Relaxed crystal structures

LiSi2B (C2221), relaxed in r2SCAN:
{"group": "C222_1", "cell": {"a": 4.962, "b": 8.806, "c": 4.8}, "sites": [["Li", "4a", 0.8433, 0, 0], ["B", "4b", 0, 0.2344, 0.25], ["Si", "8c", 0.6663, 0.1353, 0.4383]]}

LiSi2B (P42/mnm), relaxed in r2SCAN:
{"group": "P4_2/mnm", "cell": {"a": 4.886, "c": 8.911}, "sites": [["Li", "4g", 0.3011, 0.6989, 0], ["B", "4d", 0, 0.5, 0.25], ["Si", "8j", 0.1758, 0.1758, 0.1403]]}

LiSi2B (P212121), no spin, relaxed in r2SCAN:
{"group": "P2_12_12_1", "cell": {"a": 5.113, "b": 8.47, "c": 4.85}, "sites": [["Li", "4a", 0.2361, 0.9026, 0.2484], ["B", "4a", 0.9026, 0.1209, 0.4212], ["Si", "4a", 0.2406, 0.2321, 0.2771], ["Si", "4a", 0.8669, 0.9022, 0.6099]]}

LiSc2Si2 (P4/mbm), relaxed in r2SCAN:
{"group": "P4/mbm", "cell": {"a": 6.787, "c": 3.926}, "sites": [["Li", "2a", 0, 0, 0], ["Sc", "4h", 0.1764, 0.6764, 0.5], ["Si", "4g", 0.3778, 0.8778, 0]]}

CaSiB3 (Cmmm), relaxed in r2SCAN:
{"group": "Cmmm", "cell": {"a": 4.178, "b": 14.842, "c": 4.16}, "sites": [["Ca", "4j", 0, 0.3741, 0.5], ["B", "4g", 0.2983, 0, 0], ["B", "4k", 0, 0, 0.2995], ["B", "4i", 0, 0.0834, 0], ["Si", "4i", 0, 0.2172, 0]]}

CaSiB3 (P4/mbm), relaxed in r2SCAN:
{"group": "P4/mbm", "cell": {"a": 7.825, "c": 4.183}, "sites": [["Ca", "4g", 0.3123, 0.8123, 0], ["B", "4e", 0, 0, 0.1985], ["B", "8j", 0.1533, 0.0377, 0.5], ["Si", "4h", 0.1027, 0.6027, 0.5]]}

CaSiB3 (I41/amd), relaxed in r2SCAN:
{"group": "I4_1/amd", "origin": 1, "cell": {"a": 4.163, "c": 29.77}, "sites": [["Ca", "8e", 0, 0, 0.5629], ["B", "8e", 0, 0, 0.0416], ["B", "16h", 0, 0.2989, 0.0009], ["Si", "8e", 0, 0, 0.1082]]}
